Relaxed surfaces of Sc4Ca3O8 (P4332)

Miller indices refer to the conventional cell with roughly a = 9.1 Å. A slab's termination, or an adsorbate's site, needn't be the most stable one. Unless it was free, the lattice is the bulk crystal's, which may come from another functional.

A (100) slab (24 Ca, 64 O and 32 Sc atoms), relaxed in r2SCAN:
120
Lattice="9.1147 0 0 0 9.1147 0 0 0 31.2802" pbc="T T F"
Ca 7.939 3.418 7.442
Ca 1.285 5.819 7.377
Ca 5.571 1.034 7.487
O 5.578 3.53 7.491
O 8.028 1.033 7.678
Sc 1.221 1.076 7.654
O 3.563 5.466 7.697
Sc 7.968 8 7.735
O 0.91 8.128 7.684
O 3.316 1.333 7.821
O 1.24 3.395 7.805
Sc 3.511 3.42 7.81
Sc 5.643 5.69 7.758
O 7.906 5.771 7.785
O 5.893 7.854 7.82
O 1.214 1.245 9.715
O 5.798 5.84 9.832
O 3.269 3.322 9.875
Sc 1.129 3.408 9.924
Sc 7.986 5.642 9.899
Ca 3.438 5.719 9.946
O 7.911 7.912 9.878
Sc 5.658 7.985 9.93
O 5.575 0.976 9.971
Sc 3.435 1.12 9.955
Ca 7.921 1.233 9.967
O 8.143 3.521 9.977
O 1.078 5.645 9.956
Ca 1.184 8.03 9.971
O 3.504 8.072 10.114
O 8.069 5.599 12.036
O 3.572 1.042 12.131
O 1.04 3.583 12.115
Sc 5.694 1.161 12.201
Ca 3.411 3.36 12.185
Sc 7.974 3.416 12.214
Ca 5.755 5.64 12.219
Sc 3.396 7.994 12.241
O 5.637 8.03 12.165
O 7.817 1.235 12.302
Sc 1.107 5.696 12.253
O 3.359 5.748 12.299
O 1.226 7.82 12.325
Ca 8.021 7.977 12.271
O 5.786 3.324 12.366
O 5.75 1.198 14.442
O 7.88 3.265 14.397
Ca 1.083 3.415 14.448
O 1.287 5.786 14.406
O 3.319 7.88 14.36
Ca 3.364 1.084 14.511
Sc 7.992 1.14 14.472
Sc 5.716 3.437 14.496
Sc 3.414 5.717 14.526
Sc 1.133 7.976 14.505
O 3.47 3.47 14.563
O 5.539 5.603 14.592
Ca 5.694 7.924 14.554
O 8.062 8.13 14.591
O 1.043 1.046 14.658
O 5.601 3.511 16.622
O 8.027 1.087 16.717
O 3.505 5.542 16.689
Ca 1.136 5.748 16.726
O 0.982 8.069 16.688
Sc 1.159 1.12 16.784
Ca 5.64 1.143 16.833
O 1.193 3.36 16.838
Sc 3.435 3.417 16.808
Ca 7.921 3.473 16.77
Sc 5.691 5.696 16.775
Sc 7.971 7.956 16.754
O 3.322 1.292 16.883
O 7.877 5.792 16.92
O 5.844 7.886 16.874
O 1.229 1.233 18.914
O 3.26 3.322 18.978
Ca 3.463 5.695 19.009
Sc 7.953 5.678 19.039
O 5.784 5.852 18.955
O 7.916 7.925 18.981
Sc 5.664 7.976 19.027
Sc 3.417 1.141 19.066
Ca 7.969 1.197 19.096
Sc 1.137 3.397 19.08
O 8.129 3.515 19.15
O 1.08 5.642 19.115
Ca 1.197 8.032 19.062
O 5.597 0.975 19.165
O 3.512 8.073 19.244
O 8.061 5.6 21.167
O 3.586 1.037 21.304
Ca 3.364 3.325 21.314
Sc 7.993 3.437 21.325
O 1.018 3.581 21.309
Ca 5.742 5.642 21.309
O 5.636 8.027 21.325
Ca 7.996 7.953 21.334
Sc 5.686 1.15 21.356
O 7.827 1.235 21.405
Sc 1.1 5.687 21.35
O 3.354 5.76 21.402
O 1.241 7.832 21.448
Sc 3.428 8.03 21.381
O 5.771 3.312 21.565
Sc 8.069 1.137 23.47
O 5.797 1.163 23.475
O 7.874 3.224 23.46
Sc 3.41 5.672 23.545
O 1.335 5.818 23.46
O 3.348 7.901 23.496
Sc 1.085 7.982 23.522
O 3.47 3.524 23.603
Sc 5.778 3.482 23.626
O 5.468 5.544 23.596
O 8.121 8.206 23.583
O 1.02 1.028 23.789
Ca 3.381 1.139 23.838
Ca 1.013 3.523 23.794
Ca 5.843 7.853 23.904

A (210) slab (36 Ca, 96 O and 48 Sc atoms), relaxed in r2SCAN:
180
Lattice="9.1147 0 0 0 20.3812 0 0 0 26.5903" pbc="T T F"
O 7.353 17.011 6.831
Ca 0.203 17.763 6.992
Ca 4.474 6.801 7.066
Ca 0.203 12.011 7.148
Sc 5.709 17.98 7.228
Ca 3.487 3.049 7.257
O 3.066 8.33 7.606
O 5.539 13.437 7.609
O 1.121 3.045 7.743
Sc 8.022 3.403 7.747
Sc 1.124 8.413 7.672
Sc 3.514 13.656 7.75
O 1.449 13.662 7.789
O 5.949 3.184 7.943
O 8.124 8.432 7.883
O 3.727 18.626 7.861
Ca 6.777 15.216 8.044
Ca 6.099 0.939 8.465
Sc 7.9 6.583 8.569
Sc 3.389 16.791 8.637
O 3.753 11.859 8.734
O 1.294 16.668 8.686
Sc 1.043 1.314 8.764
O 8.181 1.652 8.817
O 5.86 6.314 8.767
Sc 5.798 11.887 8.756
O 3.419 1.391 8.901
O 0.881 6.734 8.871
O 7.883 11.647 8.855
O 5.568 16.9 8.935
Ca 3.443 9.691 9.282
Ca 1.344 4.617 9.359
Sc 1.085 14.719 9.423
Sc 7.955 9.647 9.483
Sc 3.469 19.728 9.529
Sc 5.649 4.414 9.571
O 7.945 4.491 9.59
O 1.06 9.413 9.646
O 3.232 14.781 9.556
O 5.804 9.824 9.742
O 3.56 4.355 9.908
O 8.142 14.686 9.885
O 5.476 19.734 9.973
O 1.432 19.973 9.955
O 3.472 17.784 10.517
O 1.283 2.296 10.636
Ca 5.626 7.571 10.613
O 8.007 7.601 10.648
Ca 0.991 17.892 10.574
Sc 3.411 2.458 10.733
Sc 1.185 7.58 10.674
O 5.861 12.59 10.73
Sc 8.038 12.735 10.7
Ca 3.424 12.775 10.705
Sc 5.752 17.837 10.691
O 1.067 12.907 10.823
Ca 8.086 2.496 10.87
O 5.655 2.59 10.916
O 3.327 7.595 10.882
O 7.848 17.762 11.061
O 7.92 10.652 11.47
O 5.627 5.383 11.584
Ca 1.118 10.702 11.598
Sc 3.433 5.537 11.745
Ca 8.02 5.528 11.742
O 1.273 5.753 11.727
Sc 5.765 10.695 11.711
O 1.055 15.741 11.729
Sc 7.961 15.789 11.675
Ca 3.446 15.862 11.703
Sc 1.232 0.469 11.834
O 3.329 0.684 11.787
O 3.513 10.663 11.765
Ca 5.648 0.444 11.869
O 5.787 15.961 11.904
O 8.097 0.507 12.075
O 8.085 13.881 12.612
O 3.61 3.639 12.72
O 1.213 8.557 12.673
Sc 3.471 8.644 12.685
Ca 7.925 8.624 12.719
O 5.616 8.845 12.708
Sc 5.711 3.642 12.82
Sc 1.112 13.737 12.761
Ca 5.773 13.726 12.771
O 3.376 13.757 12.836
Sc 7.981 18.877 12.82
O 5.883 18.733 12.88
O 0.977 18.978 12.873
O 7.832 3.544 12.983
O 3.275 6.646 13.607
O 5.535 11.594 13.718
O 1.326 11.839 13.711
Sc 1.153 6.548 13.771
Sc 3.424 11.695 13.771
Ca 1.215 16.845 13.82
Sc 5.669 16.834 13.83
O 7.933 16.815 13.755
O 1.059 1.346 13.883
Sc 8.029 1.547 13.905
Ca 3.368 1.567 13.871
O 5.77 1.634 13.918
O 8.167 6.551 13.871
O 3.527 16.69 13.978
O 3.54 9.684 14.515
Ca 1.09 9.747 14.722
O 1.23 14.611 14.686
Ca 3.462 4.663 14.848
Sc 7.991 4.653 14.845
O 7.886 9.507 14.803
Sc 5.79 9.722 14.756
O 8.071 19.909 14.825
O 5.831 4.437 14.864
Ca 8.003 14.71 14.887
Sc 3.404 14.783 14.916
O 5.612 14.83 14.861
Sc 1.208 19.877 14.88
O 1.07 4.807 15.006
Ca 5.676 19.87 14.993
O 3.363 19.92 15.121
O 3.29 12.81 15.53
O 7.884 2.596 15.708
O 1.098 7.601 15.674
Ca 3.528 7.695 15.72
O 5.625 17.665 15.767
O 3.449 2.59 15.942
Sc 5.743 2.611 15.917
Sc 7.968 7.733 15.858
Sc 1.195 12.734 15.899
Sc 3.48 17.837 15.89
Ca 7.981 17.797 15.886
O 1.304 17.982 15.86
Ca 1.069 2.62 15.977
O 5.841 7.895 15.954
Ca 5.548 12.679 16.016
O 8.03 12.788 16.074
O 5.989 10.599 16.635
O 0.918 10.837 16.617
O 8.118 5.835 16.682
O 3.585 15.885 16.705
O 1.246 0.367 16.848
O 5.617 0.777 16.944
O 3.387 5.7 17
Sc 1.091 5.777 17.019
O 7.789 15.791 17.034
Sc 3.398 0.544 17.107
Sc 8.027 10.844 17.061
Ca 5.902 5.573 17.231
Sc 5.643 15.853 17.167
Ca 8 0.5 17.309
O 5.438 3.457 17.719
O 7.976 8.8 17.689
O 1.011 13.672 17.655
O 3.325 18.925 17.736
O 1.303 3.876 17.823
O 3.623 8.538 17.773
Sc 5.6 8.876 17.826
Sc 1.241 18.685 17.834
O 5.852 13.904 17.904
O 8.311 18.713 17.856
Sc 3.343 3.608 18.021
Sc 7.946 13.781 17.953
Ca 1.542 9.252 18.126
Ca 2.22 15.355 18.546
O 1.392 7.007 18.647
O 3.566 1.758 18.707
O 8.285 11.946 18.73
Sc 3.465 6.788 18.844
O 5.678 7.146 18.848
O 6.007 16.91 18.801
Sc 8.071 16.916 18.841
Sc 5.681 1.778 18.918
O 7.623 1.86 18.984
O 0.981 17.134 18.981
Ca 8.044 7.141 19.333
Sc 1.151 12.591 19.363
Ca 4.76 18.561 19.442
Ca 9.031 3.389 19.525
Ca 4.76 12.809 19.598
O 2.796 13.56 19.76

A (110) slab (24 Ca, 64 O and 32 Sc atoms), relaxed in r2SCAN:
120
Lattice="9.1147 0 0 0 12.8902 0 0 0 27.9102" pbc="T T F"
Ca 0.676 11.272 7.02
Sc 5.834 6.546 7.719
O 8.177 9.84 7.717
Sc 1.037 2.989 7.754
O 8.221 3.194 7.768
O 7.783 6.488 7.764
O 8.291 12.768 7.854
Ca 3.616 12.088 8.59
Ca 3.233 8.377 8.674
Sc 8.171 8.234 8.844
Sc 7.843 1.498 8.898
Ca 3.422 4.794 8.959
Sc 7.995 4.848 9.001
Sc 7.619 11.29 8.967
O 1.076 4.597 9.146
O 5.789 5.053 9.138
O 5.85 7.932 9.152
O 1.472 11.214 9.189
O 0.898 1.82 9.293
O 1.066 8.174 9.282
O 5.645 11.405 9.34
O 5.909 1.453 9.371
O 8.089 9.808 10.455
Ca 1.164 0.034 10.612
O 7.887 6.311 10.574
Sc 1.176 9.749 10.582
Sc 5.667 0.046 10.738
Ca 5.645 3.212 10.658
O 8.016 3.278 10.699
Ca 1.083 6.486 10.697
Ca 5.688 9.612 10.684
O 7.874 12.863 10.681
Sc 1.135 3.248 10.785
Sc 5.753 6.503 10.765
O 3.348 9.583 10.848
O 3.307 3.306 10.918
O 3.49 6.424 10.851
O 3.516 12.885 10.902
O 1.232 11.088 12.24
O 5.583 1.447 12.322
O 1.23 1.796 12.296
O 5.597 5.04 12.294
Sc 3.396 8.04 12.347
Ca 8.031 11.221 12.336
Sc 3.369 11.293 12.302
Sc 3.404 1.634 12.351
Ca 7.959 1.623 12.392
O 1.194 4.761 12.368
Sc 3.468 4.833 12.362
Ca 7.897 4.874 12.395
O 5.528 7.925 12.353
O 1.304 8.18 12.352
O 5.622 11.351 12.363
O 3.314 9.733 13.739
O 3.563 0.006 13.798
O 3.241 3.227 13.839
O 3.514 6.397 13.803
Sc 5.682 0.037 13.945
Sc 1.136 9.652 13.914
Sc 1.125 3.186 13.965
Ca 1.121 6.516 13.958
Sc 5.693 6.461 13.996
Ca 5.678 9.597 13.952
O 8.121 3.217 14.113
O 8.071 9.716 14.107
O 7.799 12.886 14.071
O 7.871 6.38 14.171
Ca 3.402 1.599 15.519
O 1.064 4.762 15.547
Ca 3.34 11.239 15.516
Sc 8.026 11.28 15.548
O 5.752 11.352 15.542
O 5.788 1.426 15.615
Sc 7.961 1.589 15.56
O 1.026 1.775 15.588
Sc 7.927 4.82 15.608
Ca 3.474 4.892 15.575
O 5.862 7.933 15.558
Sc 7.953 8.073 15.563
O 0.971 8.188 15.557
O 1.04 11.073 15.617
O 5.789 5.025 15.67
O 8.073 3.227 17.008
O 7.864 12.807 16.992
O 7.905 6.53 17.063
Sc 1.195 9.61 17.145
O 8.048 9.689 17.059
Sc 5.692 12.865 17.125
Sc 1.109 3.177 17.173
O 3.316 3.25 17.23
Ca 1.131 6.5 17.227
Ca 5.64 9.627 17.213
O 3.458 12.835 17.211
Ca 1.087 0.01 17.252
Ca 5.721 3.188 17.298
Sc 5.733 6.364 17.328
O 3.329 9.802 17.336
O 3.532 6.304 17.455
O 1.352 1.77 18.539
O 5.455 1.403 18.617
O 1.088 4.708 18.57
O 5.623 7.939 18.629
O 6.029 4.899 18.722
O 1.293 8.18 18.758
O 1.232 11.06 18.772
O 5.633 11.516 18.764
Sc 3.061 4.823 18.943
Sc 3.438 11.265 18.909
Sc 3.286 1.724 19.012
Ca 7.979 11.319 18.951
Sc 3.613 7.879 19.066
Ca 7.79 7.735 19.236
Ca 8.173 4.025 19.32
O 3.664 0.029 20.142
O 3.734 3.344 20.056
O 3.226 9.625 20.146
Sc 5.594 0.234 20.156
O 3.62 6.273 20.193
Sc 1.277 9.567 20.191
Ca 5.234 4.84 20.89

A (211) slab (36 Ca, 96 O and 48 Sc atoms), relaxed in r2SCAN with the first 89 atoms held:
180
Lattice="12.8902 0 0 0 15.7872 0 0 0 27.1404" pbc="T T F"
O 1.691 8.519 11.237
O 4.658 8.462 11.231
O 8.232 8.462 11.231
O 11.146 8.462 11.156
O 1.532 0.69 11.329
Ca 8.019 4.544 11.261
Ca 11.279 4.544 11.326
Ca 1.648 4.605 11.347
Sc 1.626 12.498 11.308
Sc 4.834 12.498 11.283
Sc 8.042 12.474 11.274
Sc 11.279 12.474 11.3
O 4.966 0.747 11.409
O 7.881 0.677 11.384
O 11.455 0.677 11.384
O 3.223 11.202 12.01
O 9.625 11.272 12.035
Ca 6.408 7.236 12.149
O 0 3.091 12.163
O 6.488 3.091 12.238
Sc 3.237 7.212 12.204
Sc 9.682 7.26 12.222
O 0.043 11.38 12.188
Ca 3.26 15.069 12.192
Sc 6.43 15.129 12.187
Sc 12.875 15.129 12.239
Ca 9.705 15.19 12.234
Ca 12.853 7.236 12.277
O 6.445 11.38 12.263
O 3.179 3.2 12.391
O 9.668 3.27 12.416
O 11.412 13.724 13.017
O 1.436 13.795 13.042
O 5.009 13.795 13.042
Sc 4.834 1.998 13.126
Sc 8.071 1.973 13.118
Sc 11.279 1.973 13.143
Ca 4.834 9.928 13.1
Ca 8.094 9.867 13.079
O 7.977 13.781 13.097
Sc 1.596 1.998 13.152
O 1.787 6.009 13.195
O 8.136 5.953 13.189
O 11.103 6.01 13.195
Ca 1.574 9.928 13.165
O 4.701 6.009 13.27
O 0.043 0.747 13.896
O 6.445 0.69 13.982
O 9.625 0.855 14.049
O 3.223 0.755 14.074
Sc 3.223 4.605 14.074
Ca 6.371 4.605 14.074
Sc 9.697 4.605 14.074
O 9.625 8.354 14.099
O 3.223 8.454 14.074
Sc 0 12.498 14.074
Sc 6.415 12.498 14.074
Ca 9.742 12.498 14.074
O 6.445 8.519 14.166
O 0.043 8.462 14.252
O 4.701 3.2 14.877
O 1.787 3.2 14.952
O 11.103 3.2 14.952
O 8.136 3.256 14.958
Sc 1.596 7.212 14.995
Sc 4.834 7.212 15.021
Sc 8.071 7.236 15.03
Sc 11.279 7.236 15.004
O 7.977 11.215 15.05
Ca 1.574 15.069 14.982
Ca 4.834 15.069 15.047
O 1.436 11.202 15.105
O 5.009 11.202 15.105
O 11.412 11.272 15.13
Ca 8.094 15.129 15.068
O 9.668 5.939 15.731
O 3.179 6.009 15.756
Sc 9.682 1.949 15.926
Sc 3.237 1.998 15.943
Ca 12.853 1.973 15.87
O 6.488 6.118 15.909
Ca 9.705 9.806 15.913
Sc 12.875 9.867 15.908
O 6.445 13.616 15.884
Ca 6.408 1.973 15.998
O 0 6.118 15.984
Ca 3.26 9.928 15.956
Sc 6.43 9.867 15.96
O 0.043 13.616 15.959
O 1.775 13.398 7.754
O 1.539 5.7 7.924
O 11.037 13.541 7.855
O 4.871 5.749 7.991
O 7.998 5.653 7.98
O 11.306 5.664 7.967
Ca 3.23 4.38 8.229
Ca 12.825 12.353 8.198
Ca 9.654 4.225 8.338
Ca 6.452 10.517 8.538
Ca 6.389 14.484 8.547
Sc 12.875 4.679 8.592
Sc 3.195 12.509 8.63
Sc 6.386 4.678 8.665
Sc 9.634 12.553 8.654
O 12.772 0.623 8.779
O 12.87 8.286 8.769
O 3.238 8.435 8.799
O 9.639 8.422 8.795
Ca 1.549 15.118 9.095
Ca 10.935 15.37 9.103
Sc 1.62 7.238 9.167
Sc 8.113 7.168 9.218
Sc 11.253 7.233 9.183
O 5.039 3.112 9.329
Sc 4.728 7.163 9.339
O 11.535 3.316 9.449
O 1.543 3.24 9.503
O 7.799 3.274 9.465
O 1.745 11.23 9.595
O 4.622 11.233 9.589
O 8.263 11.22 9.619
O 11.121 11.243 9.589
Sc 12.847 1.952 10.182
O 6.505 6.06 10.22
Sc 3.264 9.802 10.237
Ca 3.354 2.006 10.283
Sc 6.523 1.991 10.281
O 12.886 5.907 10.313
Sc 9.634 9.768 10.276
Ca 12.843 9.826 10.287
O 3.121 6.16 10.428
O 3.171 13.588 10.408
O 9.711 13.62 10.448
O 9.646 6.016 10.48
O 0.027 13.707 10.524
O 6.423 13.705 10.627
O 9.521 13.654 16.169
O 3.279 13.87 16.165
O 7.919 8.547 16.638
O 4.967 8.488 16.722
O 1.504 8.567 16.749
O 11.421 8.554 16.703
Sc 4.85 12.526 16.781
O 1.708 0.709 16.934
O 8.247 0.75 16.871
O 4.649 0.832 16.927
Ca 1.593 4.638 16.917
Sc 1.691 12.554 16.913
O 11.15 0.784 17.003
Ca 11.245 4.718 17.007
Sc 8.056 12.334 17.018
Sc 11.304 12.468 16.994
Ca 7.869 4.674 17.195
O 0.089 11.273 17.545
O 6.35 11.274 17.544
O 9.713 11.221 17.642
O 3.088 3.103 17.733
O 3.313 11.365 17.676
O 9.6 3.116 17.777
O 12.834 3.17 17.767
Sc 6.631 7.538 17.765
Sc 9.774 15.087 17.841
Sc 0.028 7.515 17.872
Ca 3.415 7.182 18.037
Sc 3.238 15.15 18.025
O 6.542 2.854 18.1
Ca 0.016 15.017 18.147
O 1.831 13.849 18.439
O 11.117 13.827 18.412
Sc 4.648 2.134 18.547
Sc 8.198 1.786 18.607
Sc 1.563 1.924 18.689
Sc 11.303 1.924 18.715
Ca 10.566 9.399 18.86
Ca 1.356 10.214 19.092
Ca 5.007 10.461 19.155
O 9.72 0.764 19.312
O 3.242 0.936 19.332
O 12.6 8.814 19.269
O 12.879 1.048 19.454
